Relaxed structures from a DFT study of SiMe3Cl adsorbed on bare Ti(0001)

They can include metastable forms and reference structures, such as a clean host or a free molecule. Learned potentials proposed many of the starting structures, and made any amorphous part.

A slab (C3ClH9SiTi64, net moment 1.7 μB), relaxed in r2SCAN+rVV10 with the first 32 atoms held:
78
Lattice="11.7103 0 0 -5.8552 10.1414 0 0 0 28" pbc="T T F"
Ti 0 1.69 5
Ti 2.928 1.69 5
Ti 5.855 1.69 5
Ti 8.783 1.69 5
Ti -1.464 4.226 5
Ti 1.464 4.226 5
Ti 4.391 4.226 5
Ti 7.319 4.226 5
Ti -2.928 6.761 5
Ti 0 6.761 5
Ti 2.928 6.761 5
Ti 5.855 6.761 5
Ti -4.391 9.296 5
Ti -1.464 9.296 5
Ti 1.464 9.296 5
Ti 4.391 9.296 5
Ti 1.464 0.845 7.313
Ti 4.391 0.845 7.313
Ti 7.319 0.845 7.313
Ti 10.246 0.845 7.313
Ti 0 3.381 7.313
Ti 2.928 3.381 7.313
Ti 5.855 3.381 7.313
Ti 8.783 3.381 7.313
Ti -1.464 5.916 7.313
Ti 1.464 5.916 7.313
Ti 4.391 5.916 7.313
Ti 7.319 5.916 7.313
Ti -2.928 8.451 7.313
Ti 0 8.451 7.313
Ti 2.928 8.451 7.313
Ti 5.855 8.451 7.313
Ti 0.002 1.701 9.762
Ti 2.927 1.703 9.761
Ti 5.856 1.689 9.764
Ti 8.77 1.69 9.758
Ti -1.475 4.221 9.768
Ti 1.461 4.235 9.784
Ti 4.403 4.234 9.771
Ti 7.316 4.211 9.754
Ti -2.92 6.763 9.763
Ti 0.008 6.756 9.784
Ti 2.919 6.757 9.775
Ti 5.857 6.778 9.762
Ti -4.376 9.307 9.838
Ti -1.461 9.288 9.765
Ti 1.471 9.303 9.77
Ti 4.407 9.289 9.762
Ti 4.383 0.844 11.938
Ti 10.227 0.855 11.928
Ti 7.314 5.889 11.922
Ti 7.31 0.848 11.972
Ti 1.452 0.925 12.002
Ti -0.014 3.397 11.974
Ti 2.939 3.397 11.971
Ti 5.853 3.375 11.969
Ti 8.773 3.376 11.967
Ti -1.462 5.904 11.972
Ti 1.472 5.924 11.992
Ti 4.397 5.928 11.965
Ti -2.877 8.405 12.018
Ti 5.833 8.441 12.022
Ti 0.013 8.459 11.972
Ti 2.933 8.459 11.96
Cl -4.361 9.264 14.107
H 6.222 6.229 15.061
H 4.207 8.545 15.206
H 7.849 6.418 15.731
C 6.796 6.659 15.888
H 4.69 10.113 15.865
Si 6.533 8.482 15.997
C 4.771 9.033 16.005
H 6.469 6.179 16.816
H 4.306 8.775 16.961
H -3.056 9.082 17.096
H 1.639 0.274 17.188
C -4.107 9.332 17.247
H -4.388 9.016 18.256

A slab (C3ClH9SiTi64, net moment 2.2 μB), relaxed in r2SCAN+rVV10 with the first 32 atoms held:
78
Lattice="11.7103 0 0 -5.8552 10.1414 0 0 0 28" pbc="T T F"
Ti 0 1.69 5
Ti 2.928 1.69 5
Ti 5.855 1.69 5
Ti 8.783 1.69 5
Ti -1.464 4.226 5
Ti 1.464 4.226 5
Ti 4.391 4.226 5
Ti 7.319 4.226 5
Ti -2.928 6.761 5
Ti 0 6.761 5
Ti 2.928 6.761 5
Ti 5.855 6.761 5
Ti -4.391 9.296 5
Ti -1.464 9.296 5
Ti 1.464 9.296 5
Ti 4.391 9.296 5
Ti 1.464 0.845 7.313
Ti 4.391 0.845 7.313
Ti 7.319 0.845 7.313
Ti 10.246 0.845 7.313
Ti 0 3.381 7.313
Ti 2.928 3.381 7.313
Ti 5.855 3.381 7.313
Ti 8.783 3.381 7.313
Ti -1.464 5.916 7.313
Ti 1.464 5.916 7.313
Ti 4.391 5.916 7.313
Ti 7.319 5.916 7.313
Ti -2.928 8.451 7.313
Ti 0 8.451 7.313
Ti 2.928 8.451 7.313
Ti 5.855 8.451 7.313
Ti 8.765 1.687 9.749
Ti -1.445 4.217 9.75
Ti -0.003 1.677 9.803
Ti 2.9 1.706 9.815
Ti 5.859 1.69 9.758
Ti 1.474 4.229 9.796
Ti 4.383 4.215 9.758
Ti 7.325 4.234 9.772
Ti 5.877 6.747 9.769
Ti -2.934 6.752 9.771
Ti -0.006 6.776 9.755
Ti 2.937 6.774 9.759
Ti -4.384 9.312 9.756
Ti -1.46 9.289 9.76
Ti 1.466 9.295 9.792
Ti 4.381 9.277 9.754
Ti 4.405 0.836 11.948
Ti 10.196 0.817 11.934
Ti 8.806 3.376 11.944
Ti -1.456 5.904 11.947
Ti 4.396 5.919 11.95
Ti 1.46 5.959 11.944
Ti 5.856 8.451 11.942
Ti 1.451 0.783 12.026
Ti 7.311 0.859 11.976
Ti -0.013 3.394 11.997
Ti 2.975 3.425 12.013
Ti 5.86 3.385 11.955
Ti 7.329 5.911 11.991
Ti -2.931 8.445 11.956
Ti 2.928 8.449 11.986
Ti -0.011 8.453 11.981
Cl 1.415 2.449 14.086
H 9.881 1.545 14.892
H -1.1 4.49 15.136
H 11.021 0.289 15.406
C 10.588 1.255 15.677
Si 0.175 2.542 15.917
H 0.387 5 15.949
C -0.435 4.282 15.979
H 10.021 1.127 16.605
H -0.997 4.442 16.904
H 1.848 1.127 17.043
C 1.431 2.121 17.211
H 2.251 2.842 17.216
H 0.964 2.13 18.199

A slab (C3ClH9SiTi64, net moment 2.3 μB), relaxed in r2SCAN+rVV10 with the first 32 atoms held:
78
Lattice="11.7103 0 0 -5.8552 10.1414 0 0 0 28" pbc="T T F"
Ti 0 1.69 5
Ti 2.928 1.69 5
Ti 5.855 1.69 5
Ti 8.783 1.69 5
Ti -1.464 4.226 5
Ti 1.464 4.226 5
Ti 4.391 4.226 5
Ti 7.319 4.226 5
Ti -2.928 6.761 5
Ti 0 6.761 5
Ti 2.928 6.761 5
Ti 5.855 6.761 5
Ti -4.391 9.296 5
Ti -1.464 9.296 5
Ti 1.464 9.296 5
Ti 4.391 9.296 5
Ti 1.464 0.845 7.313
Ti 4.391 0.845 7.313
Ti 7.319 0.845 7.313
Ti 10.246 0.845 7.313
Ti 0 3.381 7.313
Ti 2.928 3.381 7.313
Ti 5.855 3.381 7.313
Ti 8.783 3.381 7.313
Ti -1.464 5.916 7.313
Ti 1.464 5.916 7.313
Ti 4.391 5.916 7.313
Ti 7.319 5.916 7.313
Ti -2.928 8.451 7.313
Ti 0 8.451 7.313
Ti 2.928 8.451 7.313
Ti 5.855 8.451 7.313
Ti -4.387 9.318 9.748
Ti -0.012 1.693 9.797
Ti 2.939 1.696 9.799
Ti 5.878 1.691 9.758
Ti 8.765 1.688 9.758
Ti -1.449 4.22 9.757
Ti 1.464 4.191 9.817
Ti 4.381 4.221 9.757
Ti 7.321 4.248 9.769
Ti -2.937 6.76 9.772
Ti 0 6.764 9.757
Ti 2.933 6.762 9.758
Ti 5.869 6.759 9.772
Ti -1.451 9.28 9.751
Ti 1.464 9.297 9.793
Ti 4.383 9.281 9.752
Ti 4.431 0.818 11.938
Ti 10.206 0.817 11.94
Ti 5.859 3.383 11.949
Ti 8.779 3.381 11.949
Ti 1.464 5.936 11.946
Ti -2.936 8.47 11.944
Ti 5.866 8.471 11.943
Ti 1.462 0.833 11.991
Ti 7.318 0.845 11.989
Ti -0.066 3.399 12.021
Ti 2.994 3.404 12.021
Ti -1.47 5.917 11.953
Ti 4.4 5.918 11.954
Ti 7.321 5.926 11.991
Ti -0.008 8.44 11.979
Ti 2.934 8.44 11.978
Cl 1.466 2.595 14.054
H -2.871 9.864 15.076
H 5.747 9.907 15.079
H 3.889 1.092 15.735
H 10.736 1.15 15.758
C -0.115 0.491 15.898
C 3.015 0.455 15.889
Si 1.462 1.447 15.948
H -2.709 10.056 16.831
H 5.606 10.088 16.837
H 2.375 3.44 17.074
H 0.605 3.461 17.083
C 1.483 2.822 17.188
H 1.483 2.409 18.201

A slab (C3ClH9SiTi64, net moment 1.1 μB), relaxed in r2SCAN+rVV10 with the first 32 atoms held:
78
Lattice="11.7103 0 0 -5.8552 10.1414 0 0 0 28" pbc="T T F"
Ti 0 1.69 5
Ti 2.928 1.69 5
Ti 5.855 1.69 5
Ti 8.783 1.69 5
Ti -1.464 4.226 5
Ti 1.464 4.226 5
Ti 4.391 4.226 5
Ti 7.319 4.226 5
Ti -2.928 6.761 5
Ti 0 6.761 5
Ti 2.928 6.761 5
Ti 5.855 6.761 5
Ti -4.391 9.296 5
Ti -1.464 9.296 5
Ti 1.464 9.296 5
Ti 4.391 9.296 5
Ti 1.464 0.845 7.313
Ti 4.391 0.845 7.313
Ti 7.319 0.845 7.313
Ti 10.246 0.845 7.313
Ti 0 3.381 7.313
Ti 2.928 3.381 7.313
Ti 5.855 3.381 7.313
Ti 8.783 3.381 7.313
Ti -1.464 5.916 7.313
Ti 1.464 5.916 7.313
Ti 4.391 5.916 7.313
Ti 7.319 5.916 7.313
Ti -2.928 8.451 7.313
Ti 0 8.451 7.313
Ti 2.928 8.451 7.313
Ti 5.855 8.451 7.313
Ti 1.433 4.266 9.73
Ti 4.432 4.263 9.731
Ti -2.923 6.716 9.745
Ti 2.927 1.64 9.817
Ti 0.056 1.688 9.778
Ti 5.801 1.689 9.781
Ti 8.784 1.694 9.765
Ti -1.466 4.193 9.777
Ti 7.322 4.191 9.776
Ti -0.021 6.775 9.768
Ti 2.927 6.756 9.78
Ti 5.88 6.78 9.767
Ti -4.414 9.322 9.768
Ti -1.438 9.325 9.769
Ti 1.478 9.279 9.77
Ti 4.383 9.277 9.77
Ti 7.305 0.852 11.947
Ti 10.258 0.853 11.945
Ti 2.93 3.451 11.851
Ti -2.928 8.405 11.874
Ti 0.03 3.368 11.954
Ti 5.827 3.369 11.96
Ti 8.782 3.372 11.993
Ti -1.454 5.887 11.965
Ti 1.45 5.939 11.968
Ti 4.405 5.94 11.965
Ti 7.308 5.887 11.962
Ti -0.001 8.453 11.974
Ti 2.927 8.455 11.989
Ti 5.854 8.454 11.975
Ti 1.457 0.817 12.087
Ti 4.391 0.819 12.088
Cl 2.907 0.655 14.387
H 1.305 3.691 14.832
H 4.356 3.742 14.856
H 0.408 2.432 15.696
H 5.277 2.549 15.784
C 1.274 3.095 15.751
C 4.378 3.169 15.79
Si 2.847 2.152 15.981
H 1.13 3.783 16.59
H 4.455 3.881 16.617
H 1.98 0.429 17.521
H 3.748 0.469 17.547
C 2.85 1.087 17.499
H 2.823 1.715 18.394

A slab (C3ClH9SiTi64, net moment 8.2 μB), relaxed in r2SCAN+rVV10 with the first 32 atoms held:
78
Lattice="11.7103 0 0 -5.8552 10.1414 0 0 0 28" pbc="T T F"
Ti 0 1.69 5
Ti 2.928 1.69 5
Ti 5.855 1.69 5
Ti 8.783 1.69 5
Ti -1.464 4.226 5
Ti 1.464 4.226 5
Ti 4.391 4.226 5
Ti 7.319 4.226 5
Ti -2.928 6.761 5
Ti 0 6.761 5
Ti 2.928 6.761 5
Ti 5.855 6.761 5
Ti -4.391 9.296 5
Ti -1.464 9.296 5
Ti 1.464 9.296 5
Ti 4.391 9.296 5
Ti 1.464 0.845 7.313
Ti 4.391 0.845 7.313
Ti 7.319 0.845 7.313
Ti 10.246 0.845 7.313
Ti 0 3.381 7.313
Ti 2.928 3.381 7.313
Ti 5.855 3.381 7.313
Ti 8.783 3.381 7.313
Ti -1.464 5.916 7.313
Ti 1.464 5.916 7.313
Ti 4.391 5.916 7.313
Ti 7.319 5.916 7.313
Ti -2.928 8.451 7.313
Ti 0 8.451 7.313
Ti 2.928 8.451 7.313
Ti 5.855 8.451 7.313
Ti 2.833 1.67 9.601
Ti 5.91 1.77 9.743
Ti -1.471 4.234 9.739
Ti 1.423 4.289 9.699
Ti -2.922 6.773 9.725
Ti 0.075 6.794 9.75
Ti -1.465 9.193 9.702
Ti 4.409 9.298 9.733
Ti 0.04 1.666 9.796
Ti 8.826 1.656 9.761
Ti 4.492 4.185 9.785
Ti 7.262 4.168 9.816
Ti 2.961 6.676 9.818
Ti 5.833 6.813 9.756
Ti -4.37 9.316 9.845
Ti 1.401 9.366 9.81
Ti 4.35 0.867 11.706
Ti 2.91 3.334 11.786
Ti 10.266 0.828 11.939
Ti 0.033 3.37 11.94
Ti 8.801 3.384 11.929
Ti 7.329 5.895 11.866
Ti -1.441 5.952 11.892
Ti 2.931 8.453 11.904
Ti 1.417 5.915 11.98
Ti -0.025 8.425 11.973
Ti 5.816 8.462 12.031
Ti 1.608 0.898 12.125
Ti 7.28 1.01 12.052
Ti 4.508 5.77 12.061
Ti -2.928 8.457 12.068
Ti 5.781 3.317 12.458
H 6.074 5.171 13.049
H 7.518 2.648 13.085
H 5.075 0.238 13.444
C 5.494 1.319 13.575
C 3.959 4.032 13.642
H 2.84 4.293 13.554
Si 3.762 2.127 13.924
Cl -4.446 9.242 13.906
H 6.107 1.178 14.473
H 4.223 4.593 14.546
C 3.237 1.772 15.688
H 3.178 0.696 15.861
H 2.254 2.204 15.886
H 3.954 2.199 16.395

A slab (C3ClH9SiTi64, net moment 10.5 μB), relaxed in rev-vdW-DF2 with the first 32 atoms held:
78
Lattice="11.6682 0 0 -5.8341 10.1049 0 0 0 27.8992" pbc="T T F"
Ti 0 1.684 4.982
Ti 2.917 1.684 4.982
Ti 5.834 1.684 4.982
Ti 8.751 1.684 4.982
Ti -1.459 4.211 4.982
Ti 1.459 4.211 4.982
Ti 4.375 4.211 4.982
Ti 7.293 4.211 4.982
Ti -2.917 6.737 4.982
Ti 0 6.737 4.982
Ti 2.917 6.737 4.982
Ti 5.834 6.737 4.982
Ti -4.375 9.262 4.982
Ti -1.459 9.262 4.982
Ti 1.459 9.262 4.982
Ti 4.375 9.262 4.982
Ti 1.459 0.842 7.287
Ti 4.375 0.842 7.287
Ti 7.293 0.842 7.287
Ti 10.209 0.842 7.287
Ti 0 3.369 7.287
Ti 2.918 3.369 7.287
Ti 5.834 3.369 7.287
Ti 8.751 3.369 7.287
Ti -1.459 5.895 7.287
Ti 1.459 5.895 7.287
Ti 4.375 5.895 7.287
Ti 7.293 5.895 7.287
Ti -2.917 8.421 7.287
Ti 0 8.421 7.287
Ti 2.918 8.421 7.287
Ti 5.834 8.421 7.287
Ti -0.029 1.694 9.619
Ti 5.839 1.701 9.614
Ti -2.934 6.732 9.622
Ti 2.898 1.693 9.725
Ti 8.739 1.693 9.682
Ti -1.481 4.211 9.679
Ti 1.431 4.226 9.675
Ti 4.377 4.22 9.671
Ti 7.279 4.218 9.676
Ti -0.009 6.724 9.678
Ti 2.895 6.743 9.68
Ti 5.826 6.736 9.675
Ti -1.471 9.256 9.716
Ti 1.456 9.286 9.673
Ti 4.362 9.285 9.674
Ti -4.357 9.28 9.753
Ti 4.466 0.879 11.818
Ti 7.263 0.864 11.835
Ti 10.224 0.865 11.838
Ti -0.01 3.343 11.831
Ti 5.834 3.33 11.826
Ti 2.915 3.432 11.842
Ti -1.484 5.895 11.833
Ti 4.367 5.901 11.839
Ti 7.32 5.899 11.829
Ti 0.053 8.393 11.84
Ti 2.924 8.415 11.838
Ti 5.787 8.398 11.844
Ti 1.345 0.929 11.855
Ti 8.735 3.37 11.858
Ti 1.472 5.896 11.857
Ti -2.883 8.283 11.861
Cl 2.897 0.011 13.699
H 4.158 2.627 15.302
H -0.058 10.088 15.333
H 2.418 2.615 15.692
H -0.861 8.553 15.757
Si 3.397 0.351 15.869
C 3.397 2.201 15.976
C -0.789 9.621 16.013
H -3.886 8.527 16.413
H -4.819 10.048 16.39
C -3.864 9.592 16.689
H 3.626 2.522 17.005
H -0.408 9.708 17.044
H -3.775 9.663 17.784

A slab (C3ClH9SiTi64, net moment 3.8 μB), relaxed in vdW-DF2 with the first 32 atoms held:
78
Lattice="11.8977 0 0 -5.9488 10.3037 0 0 0 28.448" pbc="T T F"
Ti 0 1.717 5.08
Ti 2.975 1.717 5.08
Ti 5.949 1.717 5.08
Ti 8.924 1.717 5.08
Ti -1.487 4.294 5.08
Ti 1.487 4.294 5.08
Ti 4.461 4.294 5.08
Ti 7.436 4.294 5.08
Ti -2.975 6.869 5.08
Ti 0 6.869 5.08
Ti 2.975 6.869 5.08
Ti 5.949 6.869 5.08
Ti -4.461 9.445 5.08
Ti -1.487 9.445 5.08
Ti 1.487 9.445 5.08
Ti 4.461 9.445 5.08
Ti 1.487 0.859 7.43
Ti 4.461 0.859 7.43
Ti 7.436 0.859 7.43
Ti 10.41 0.859 7.43
Ti 0 3.435 7.43
Ti 2.975 3.435 7.43
Ti 5.949 3.435 7.43
Ti 8.924 3.435 7.43
Ti -1.487 6.011 7.43
Ti 1.487 6.011 7.43
Ti 4.461 6.011 7.43
Ti 7.436 6.011 7.43
Ti -2.975 8.586 7.43
Ti 0 8.586 7.43
Ti 2.975 8.586 7.43
Ti 5.949 8.586 7.43
Ti -0.001 1.722 9.806
Ti 5.936 1.719 9.813
Ti -2.981 6.874 9.811
Ti 2.975 1.706 9.938
Ti 8.917 1.736 9.872
Ti -1.505 4.286 9.869
Ti 1.457 4.316 9.851
Ti 4.476 4.318 9.854
Ti 7.444 4.288 9.862
Ti -0.003 6.868 9.867
Ti 2.964 6.869 9.869
Ti 5.932 6.863 9.864
Ti -4.458 9.448 9.931
Ti -1.514 9.46 9.935
Ti 1.489 9.457 9.865
Ti 4.44 9.459 9.858
Ti 0.008 3.393 12.049
Ti 5.958 3.4 12.043
Ti 2.973 3.509 12.049
Ti -1.51 6.014 12.049
Ti 7.464 6.015 12.043
Ti 1.387 0.909 12.093
Ti 4.586 0.917 12.111
Ti 7.423 0.879 12.06
Ti 10.444 0.877 12.052
Ti 8.923 3.438 12.104
Ti 1.5 6.01 12.083
Ti 4.449 6.015 12.086
Ti -2.972 8.446 12.09
Ti 0.043 8.569 12.079
Ti 2.979 8.573 12.071
Ti 5.893 8.563 12.077
Cl 2.956 0.16 14.255
H 2.53 3.365 15.438
H 0.09 1.405 15.651
H 4.134 2.845 15.981
C 3.065 2.795 16.203
Si 2.461 1.027 16.282
H -5.643 10.087 16.328
C 0.606 0.829 16.424
H 2.891 3.281 17.169
H -1.427 10.274 17.187
H -2.812 9.179 17.331
H 0.273 1.194 17.402
C -2.493 10.22 17.42
H 3.318 0.228 18.46

A slab (C3ClH9SiTi64, net moment 9.9 μB), relaxed in rev-vdW-DF2 with the first 32 atoms held:
78
Lattice="11.6682 0 0 -5.8341 10.1049 0 0 0 27.8992" pbc="T T F"
Ti 0 1.684 4.982
Ti 2.917 1.684 4.982
Ti 5.834 1.684 4.982
Ti 8.751 1.684 4.982
Ti -1.459 4.211 4.982
Ti 1.459 4.211 4.982
Ti 4.375 4.211 4.982
Ti 7.293 4.211 4.982
Ti -2.917 6.737 4.982
Ti 0 6.737 4.982
Ti 2.917 6.737 4.982
Ti 5.834 6.737 4.982
Ti -4.375 9.262 4.982
Ti -1.459 9.262 4.982
Ti 1.459 9.262 4.982
Ti 4.375 9.262 4.982
Ti 1.459 0.842 7.287
Ti 4.375 0.842 7.287
Ti 7.293 0.842 7.287
Ti 10.209 0.842 7.287
Ti 0 3.369 7.287
Ti 2.918 3.369 7.287
Ti 5.834 3.369 7.287
Ti 8.751 3.369 7.287
Ti -1.459 5.895 7.287
Ti 1.459 5.895 7.287
Ti 4.375 5.895 7.287
Ti 7.293 5.895 7.287
Ti -2.917 8.421 7.287
Ti 0 8.421 7.287
Ti 2.918 8.421 7.287
Ti 5.834 8.421 7.287
Ti 2.794 1.668 9.54
Ti 8.788 1.628 9.645
Ti -1.48 4.239 9.633
Ti 1.401 4.294 9.614
Ti -2.882 6.739 9.614
Ti 0.066 6.769 9.631
Ti -1.441 9.162 9.622
Ti 0.025 1.643 9.735
Ti 5.898 1.764 9.681
Ti 7.218 4.149 9.743
Ti 4.47 4.162 9.73
Ti 2.922 6.627 9.726
Ti 5.794 6.799 9.663
Ti 1.376 9.321 9.728
Ti 4.394 9.255 9.668
Ti -4.349 9.262 9.81
Ti 4.308 0.869 11.63
Ti 2.86 3.339 11.721
Ti 7.3 5.911 11.722
Ti 10.198 0.815 11.833
Ti 8.778 3.338 11.783
Ti 0.023 3.379 11.812
Ti -1.422 5.917 11.806
Ti 2.932 8.393 11.79
Ti 7.265 0.987 11.921
Ti 4.48 5.784 11.93
Ti 1.396 5.921 11.889
Ti -0.011 8.345 11.877
Ti -2.892 8.376 11.942
Ti 1.588 0.888 12.043
Ti 5.801 8.428 11.977
Ti 5.747 3.31 12.364
H 6.055 5.17 12.921
H 7.486 2.634 12.959
H 5.049 0.215 13.379
C 5.477 1.296 13.474
C 3.923 4.056 13.549
H 2.79 4.285 13.517
Cl -4.4 9.192 13.819
Si 3.742 2.128 13.851
H 6.142 1.184 14.35
H 4.234 4.633 14.437
C 3.254 1.786 15.639
H 3.198 0.702 15.815
H 2.268 2.223 15.854
H 3.991 2.217 16.333

A slab (C3ClH9SiTi64, net moment 3.1 μB), relaxed in vdW-DF2 with the first 32 atoms held:
78
Lattice="11.8977 0 0 -5.9488 10.3037 0 0 0 28.448" pbc="T T F"
Ti 0 1.717 5.08
Ti 2.975 1.717 5.08
Ti 5.949 1.717 5.08
Ti 8.924 1.717 5.08
Ti -1.487 4.294 5.08
Ti 1.487 4.294 5.08
Ti 4.461 4.294 5.08
Ti 7.436 4.294 5.08
Ti -2.975 6.869 5.08
Ti 0 6.869 5.08
Ti 2.975 6.869 5.08
Ti 5.949 6.869 5.08
Ti -4.461 9.445 5.08
Ti -1.487 9.445 5.08
Ti 1.487 9.445 5.08
Ti 4.461 9.445 5.08
Ti 1.487 0.859 7.43
Ti 4.461 0.859 7.43
Ti 7.436 0.859 7.43
Ti 10.41 0.859 7.43
Ti 0 3.435 7.43
Ti 2.975 3.435 7.43
Ti 5.949 3.435 7.43
Ti 8.924 3.435 7.43
Ti -1.487 6.011 7.43
Ti 1.487 6.011 7.43
Ti 4.461 6.011 7.43
Ti 7.436 6.011 7.43
Ti -2.975 8.586 7.43
Ti 0 8.586 7.43
Ti 2.975 8.586 7.43
Ti 5.949 8.586 7.43
Ti -1.458 9.267 9.724
Ti 2.884 1.799 9.759
Ti -2.986 6.797 9.827
Ti 2.968 6.914 9.813
Ti 4.449 9.477 9.818
Ti -0.008 1.661 9.874
Ti 8.909 1.676 9.882
Ti 6.009 1.869 9.891
Ti -1.431 4.267 9.859
Ti 1.562 4.329 9.919
Ti 4.473 4.308 9.908
Ti 7.412 4.344 9.864
Ti 0.083 6.918 9.891
Ti 6.029 6.936 9.939
Ti 1.355 9.552 9.889
Ti -4.345 9.51 9.974
Ti 4.381 0.662 11.765
Ti 8.902 3.425 12.047
Ti -1.393 5.995 12.027
Ti 4.432 6.089 12.042
Ti 2.935 8.646 11.999
Ti 10.41 0.872 12.08
Ti 0.084 3.401 12.064
Ti 1.555 6.02 12.08
Ti 7.468 5.988 12.15
Ti -2.825 8.481 12.059
Ti 5.867 8.742 12.091
Ti 7.364 0.915 12.201
Ti 1.6 0.992 12.158
Ti 0.017 8.632 12.237
Ti 3.148 3.325 12.259
Ti 5.967 3.578 12.258
H 5.937 5.334 13.149
H 7.478 2.645 13.186
C 5.487 0.296 13.762
Cl -4.47 7.964 13.937
C 4.441 3.151 14.088
H 6.316 0.853 14.247
Si 3.848 1.33 14.19
H -0.541 9.66 14.343
H 3.735 3.875 14.536
H 5.391 3.285 14.625
H -3.102 10.029 15.848
C 3.089 0.79 15.852
H 2.171 1.347 16.052
H 3.792 0.984 16.668
